Relaxed point defects in TiBe4N4 (C2/c)

Each is one defect in a periodic cell, named by the atoms that it adds and removes. Nearby atoms may have rearranged, and its site needn't be the most stable one. Unless it was free, the lattice is the bulk crystal's, which may come from another functional.

One N vacancy (Be48N47Ti12, net moment 1 μB), relaxed in r2SCAN:
107
Lattice="-4.9156 -8.6325 -0.0768 0.0702 0 10.0639 -9.6555 0 25.0062" pbc="T T T"
Ti -4.893 -8.05 1.097
Be -1.7 -2.258 2.755
N -3.587 -4.976 2.982
N -1.4 -2.118 4.442
N -6.134 -7.965 4.581
Be -3.298 -5.147 4.676
N -3.592 -3.557 5.316
Be -1.759 -0.817 5.521
Ti -4.935 -7.804 6.202
N -6.258 -6.543 6.902
Be -3.071 -3.68 6.97
N -1.252 -0.672 7.156
N -3.574 -2.209 7.828
Be -1.582 -2.246 7.784
Be -6.659 -7.85 7.971
N -3.454 -4.984 8.051
Ti -4.851 -3.741 8.723
N -6.208 -4.979 9.429
Be -3.067 -2.093 9.467
N -1.338 -2.108 9.481
N -6.191 -7.972 9.62
Be -8.06 -7.987 9.668
Be -3.154 -5.145 9.747
Be -6.408 -6.398 10.259
N -3.549 -3.565 10.36
N -3.462 -0.784 10.548
Be -1.759 -0.831 10.538
Ti -4.811 -2.005 11.268
Be -7.954 -6.516 11.943
N -5.993 -6.459 11.966
Be -4.298 -5.895 11.962
Be -3.055 -3.67 12.019
N -6.099 -3.535 12.144
N -1.222 -0.693 12.19
Be -3.121 -0.603 12.254
Be -6.552 -5.083 12.786
N -3.536 -2.187 12.863
N -8.274 -7.809 12.981
Be -6.523 -7.797 13.001
Ti -4.894 -3.668 13.791
Be -7.954 -4.953 14.465
N -6.206 -4.955 14.469
Be -3.039 -2.084 14.504
Be -8.022 -7.991 14.667
N -6.069 -2.204 14.652
N -8.4 -6.433 15.301
Be -6.508 -6.376 15.267
Be -6.603 -3.673 15.549
N -3.409 -0.773 15.581
Ti -4.768 -2.02 16.277
Be -7.929 -6.561 16.951
N -6.204 -0.783 16.967
N -6.057 -3.552 17.18
Be -8.042 -3.527 17.214
Be -3.096 -0.628 17.286
Be -11.164 -7.993 17.693
Be -6.476 -5.128 17.791
N -8.377 -5.083 17.852
N -8.312 -7.851 18.035
Be -6.551 -2.092 18.045
Ti -9.622 -6.531 18.732
N -11.107 -7.843 19.37
Be -7.858 -4.961 19.514
Be -7.952 -2.251 19.732
N -6.056 -2.21 19.688
Be -6.395 -0.632 20.282
N -8.362 -6.417 20.374
Be -11.465 -6.53 20.464
N -8.27 -3.657 20.552
Be -6.538 -3.664 20.568
Ti -9.691 -4.885 21.218
Be -7.893 -0.801 21.99
N -6.147 -0.768 21.981
N -10.928 -6.425 22.125
Be -8.013 -3.496 22.24
Be -11.372 -7.991 22.725
N -13.288 -7.959 22.786
N -8.328 -5.074 22.856
Be -11.457 -4.974 22.985
N -8.251 -2.099 23.052
Be -6.551 -2.06 23.055
Ti -9.696 -6.625 23.776
Be -12.782 -7.801 24.427
N -11.063 -7.844 24.446
N -10.954 -5.102 24.653
Be -8.005 -2.281 24.724
Be -11.35 -3.516 25.251
Be -6.431 -0.646 25.332
N -8.296 -0.712 25.377
N -13.227 -6.565 25.561
Be -11.494 -6.575 25.628
N -8.248 -3.662 25.598
Ti -9.697 -4.919 26.286
N -11.064 -3.69 26.956
Be -7.824 -0.905 27.012
N -10.753 -6.442 27.15
Be -11.515 -5.1 27.965
N -8.211 -2.118 28.112
Ti -9.624 -0.947 28.805
Be -12.684 -7.843 29.587
N -10.915 -5.092 29.653
Be -11.335 -3.541 30.255
N -8.325 -0.668 30.366
N -13.14 -6.547 30.536
N -10.999 -3.666 31.97
Be -12.899 -6.393 32.223
Ti -9.598 -0.821 33.86
